Relaxed crystal structures

Ag4Ru6O19 (I23), relaxed in r2SCAN:
{"group": "I23", "cell": {"a": 9.049}, "sites": [["Ag", "8c", 0.1389, 0.1389, 0.1389], ["Ru", "12e", 0.1657, 0.5, 0], ["O", "2a", 0, 0, 0], ["O", "12d", 0.3666, 0, 0], ["O", "24f", 0.0124, 0.2866, 0.3307]]}

Ag2Ru2O7 (Fd-3m), relaxed in r2SCAN:
{"group": "Fd-3m", "origin": 2, "cell": {"a": 10.085}, "sites": [["Ag", "16d", 0.5, 0.5, 0.5], ["Ru", "16c", 0, 0, 0], ["O", "48f", 0.3189, 0.125, 0.125], ["O", "8b", 0.375, 0.375, 0.375]]}

Ag4Ru4O13 (F-43m), relaxed in r2SCAN:
{"group": "F-43m", "cell": {"a": 10.11}, "sites": [["Ag", "16e", 0.6253, 0.6253, 0.6253], ["Ru", "16e", 0.1249, 0.1249, 0.1249], ["O", "24f", 0.193, 0, 0], ["O", "24g", 0.0527, 0.25, 0.25], ["O", "4b", 0.5, 0.5, 0.5]]}

Ag8Ru8O27 (P-4m2), relaxed in r2SCAN:
{"group": "P-4m2", "cell": {"a": 7.133, "c": 10.137}, "sites": [["Ag", "4j", 0.2602, 0, 0.1295], ["Ag", "4k", 0.7509, 0.5, 0.6165], ["Ru", "4j", 0.2486, 0, 0.627], ["Ru", "4k", 0.7507, 0.5, 0.124], ["O", "2e", 0, 0, 0.2988], ["O", "4h", 0.2965, 0.2965, 0], ["O", "2f", 0.5, 0.5, 0.823], ["O", "4i", 0.1917, 0.1917, 0.5], ["O", "2g", 0, 0.5, 0.0574], ["O", "2g", 0, 0.5, 0.4364], ["O", "8l", 0.3063, 0.1967, 0.749], ["O", "1c", 0.5, 0.5, 0.5], ["O", "2g", 0, 0.5, 0.7235]]}

Ag8Ru8O27 (P-4m2), relaxed in r2SCAN+U:
{"group": "P-4m2", "cell": {"a": 7.155, "c": 10.135}, "sites": [["Ag", "4j", 0.2576, 0, 0.1316], ["Ag", "4k", 0.7498, 0.5, 0.6188], ["Ru", "4j", 0.2496, 0, 0.6263], ["Ru", "4k", 0.7501, 0.5, 0.1244], ["O", "2e", 0, 0, 0.2986], ["O", "4h", 0.2997, 0.2997, 0], ["O", "2f", 0.5, 0.5, 0.8064], ["O", "4i", 0.1946, 0.1946, 0.5], ["O", "2g", 0, 0.5, 0.0532], ["O", "2g", 0, 0.5, 0.4435], ["O", "8l", 0.3045, 0.1971, 0.7497], ["O", "1c", 0.5, 0.5, 0.5], ["O", "2g", 0, 0.5, 0.7333]]}

Tl4Ru6O19 (R3), relaxed in r2SCAN:
{"group": "R3", "cell": {"a": 13.033, "c": 7.939}, "sites": [["Tl", "3a", 0, 0, 0], ["Tl", "9b", 0.0983, 0.9007, 0.5979], ["Ru", "9b", 0.0539, 0.6086, 0.8142], ["Ru", "9b", 0.1118, 0.3865, 0.928], ["O", "3a", 0, 0, 0.6554], ["O", "9b", 0.015, 0.3166, 0.7349], ["O", "9b", 0.034, 0.6861, 0.3452], ["O", "9b", 0.0788, 0.2062, 0.2886], ["O", "9b", 0.0896, 0.5449, 0.6179], ["O", "9b", 0.1988, 0.7495, 0.7901], ["O", "9b", 0.2097, 0.422, 0.1277]]}

Na2Ru2O7 (Ima2), relaxed in r2SCAN:
{"group": "Ima2", "cell": {"a": 7.191, "b": 10.024, "c": 7.225}, "sites": [["Na", "4a", 0, 0, 0], ["Na", "4b", 0.25, 0.2378, 0.2272], ["Ru", "4a", 0, 0, 0.4951], ["Ru", "4b", 0.25, 0.7488, 0.7473], ["O", "4b", 0.25, 0.0711, 0.4879], ["O", "4b", 0.25, 0.1262, 0.9639], ["O", "4b", 0.25, 0.6828, 0.4887], ["O", "8c", 0.0614, 0.6218, 0.7952], ["O", "8c", 0.0655, 0.6243, 0.1762]]}

Ag8Ru8O27 (R3m), relaxed in r2SCAN:
{"group": "R3m", "cell": {"a": 7.152, "c": 34.936}, "sites": [["Ag", "3a", 0, 0, 0.0635], ["Ag", "3a", 0, 0, 0.5596], ["Ag", "9b", 0.8306, 0.1694, 0.9778], ["Ag", "9b", 0.833, 0.167, 0.4794], ["Ru", "3a", 0, 0, 0.3118], ["Ru", "3a", 0, 0, 0.8117], ["Ru", "9b", 0.8326, 0.1674, 0.2284], ["Ru", "9b", 0.8336, 0.1664, 0.7286], ["O", "3a", 0, 0, 0.4976], ["O", "3a", 0, 0, 0.1289], ["O", "3a", 0, 0, 0.6196], ["O", "9b", 0.7984, 0.2016, 0.0475], ["O", "9b", 0.7926, 0.2074, 0.1765], ["O", "9b", 0.7965, 0.2035, 0.5494], ["O", "9b", 0.7948, 0.2052, 0.6755], ["O", "9b", 0.2027, 0.7973, 0.9488], ["O", "9b", 0.2037, 0.7963, 0.0748], ["O", "9b", 0.2082, 0.7918, 0.447], ["O", "9b", 0.2039, 0.7961, 0.5749]]}

Ag8Ru8O27 (Pm), relaxed in r2SCAN:
{"group": "Pm", "cell": {"a": 10.052, "b": 7.075, "c": 7.203, "beta": 90.86}, "sites": [["Ag", "1a", 0, 0, 0], ["Ag", "1a", 0.4685, 0, -0.05], ["Ag", "1b", 0.5006, 0.5, 0.5042], ["Ag", "1b", -0.001, 0.5, 0.4993], ["Ag", "2c", 0.2495, 0.2476, 0.7522], ["Ag", "2c", 0.7572, 0.2554, 0.2421], ["Ru", "2c", 0.25, 0.2497, 0.2544], ["Ru", "2c", 0.749, 0.2493, 0.7505], ["Ru", "1a", -0.0025, 0, 0.5007], ["Ru", "1a", 0.5113, 0, 0.4579], ["Ru", "1b", 0.5011, 0.5, 0.0029], ["Ru", "1b", 0.0034, 0.5, -0.0038], ["O", "1a", 0.2583, 0, 0.1586], ["O", "1a", 0.7515, 0, 0.8431], ["O", "1b", 0.7485, 0.5, 0.658], ["O", "1b", 0.2436, 0.5, 0.3487], ["O", "1a", 0.1037, 0, 0.74], ["O", "1a", 0.5836, 0, 0.2375], ["O", "1a", 0.8956, 0, 0.2603], ["O", "1b", 0.9224, 0.5, 0.234], ["O", "1b", 0.6098, 0.5, 0.2386], ["O", "1b", 0.0805, 0.5, 0.7608], ["O", "1b", 0.3934, 0.5, 0.7682], ["O", "2c", 0.3797, 0.1925, 0.4579], ["O", "2c", 0.1113, 0.1934, 0.4162], ["O", "2c", 0.6195, 0.1917, 0.5581], ["O", "2c", 0.8871, 0.1974, 0.5798], ["O", "2c", 0.878, 0.3039, 0.9373], ["O", "2c", 0.6065, 0.2986, 0.9144], ["O", "2c", 0.125, 0.3019, 0.0575], ["O", "2c", 0.391, 0.3043, 0.0944]]}

Ag2Ru2O7 (Imma), relaxed in r2SCAN:
{"group": "Imma", "cell": {"a": 7.105, "b": 10.043, "c": 7.197}, "sites": [["Ag", "4a", 0, 0, 0], ["Ag", "4d", 0.25, 0.25, 0.75], ["Ru", "4c", 0.25, 0.25, 0.25], ["Ru", "4b", 0, 0, 0.5], ["O", "4e", 0, 0.25, 0.1652], ["O", "8h", 0, 0.4062, 0.7375], ["O", "16j", 0.1996, 0.3836, 0.4303]]}

Ag8Ru8O27 (P1), relaxed in r2SCAN:
{"group": "P1", "cell": {"a": 7.126, "b": 7.134, "c": 9.937, "alpha": 90.04, "beta": 88.47, "gamma": 89.2}, "sites": [["Ag", "1a", 0, 0, 0], ["Ag", "1a", 0.0055, 0.5031, 0.0014], ["Ag", "1a", 0.1965, 0.7455, 0.775], ["Ag", "1a", 0.2554, 0.7545, 0.2363], ["Ag", "1a", 0.4723, 0.5092, 0.4961], ["Ag", "1a", 0.7167, 0.757, 0.7292], ["Ag", "1a", 0.731, 0.2591, 0.7393], ["Ag", "1a", 0.7517, 0.2531, 0.2503], ["Ru", "1a", 0.2208, 0.2466, 0.752], ["Ru", "1a", 0.2534, 0.2552, 0.2488], ["Ru", "1a", 0.4621, 0.0061, 0.4845], ["Ru", "1a", 0.5039, 0.0021, 0.9839], ["Ru", "1a", 0.5146, 0.5001, 0.9885], ["Ru", "1a", 0.7548, 0.7569, 0.2379], ["Ru", "1a", 0.969, 0.0049, 0.4972], ["Ru", "1a", 0.9789, 0.5037, 0.5009], ["O", "1a", 0.0184, 0.2613, 0.1747], ["O", "1a", 0.0194, 0.2621, 0.8844], ["O", "1a", 0.0323, 0.7558, 0.5244], ["O", "1a", 0.0739, 0.0676, 0.6642], ["O", "1a", 0.1168, 0.462, 0.6604], ["O", "1a", 0.2059, 0.4546, 0.3857], ["O", "1a", 0.2138, 0.0466, 0.3965], ["O", "1a", 0.3042, 0.4515, 0.1207], ["O", "1a", 0.3142, 0.0551, 0.1259], ["O", "1a", 0.3199, 0.0399, 0.8536], ["O", "1a", 0.3658, 0.4277, 0.8396], ["O", "1a", 0.388, 0.8156, 0.5899], ["O", "1a", 0.4169, 0.7482, 0.9715], ["O", "1a", 0.4184, 0.205, 0.6092], ["O", "1a", 0.4982, 0.2206, 0.3429], ["O", "1a", 0.5234, 0.8053, 0.343], ["O", "1a", 0.5914, 0.25, 0.0035], ["O", "1a", 0.6546, 0.541, 0.1473], ["O", "1a", 0.6745, 0.929, 0.1111], ["O", "1a", 0.7017, 0.9828, 0.851], ["O", "1a", 0.7166, 0.9645, 0.5742], ["O", "1a", 0.7319, 0.5597, 0.8809], ["O", "1a", 0.7383, 0.5255, 0.6084], ["O", "1a", 0.8406, 0.575, 0.3504], ["O", "1a", 0.8686, 0.9678, 0.3233], ["O", "1a", 0.9032, 0.2575, 0.4721], ["O", "1a", 0.9889, 0.7415, 0.1238]]}
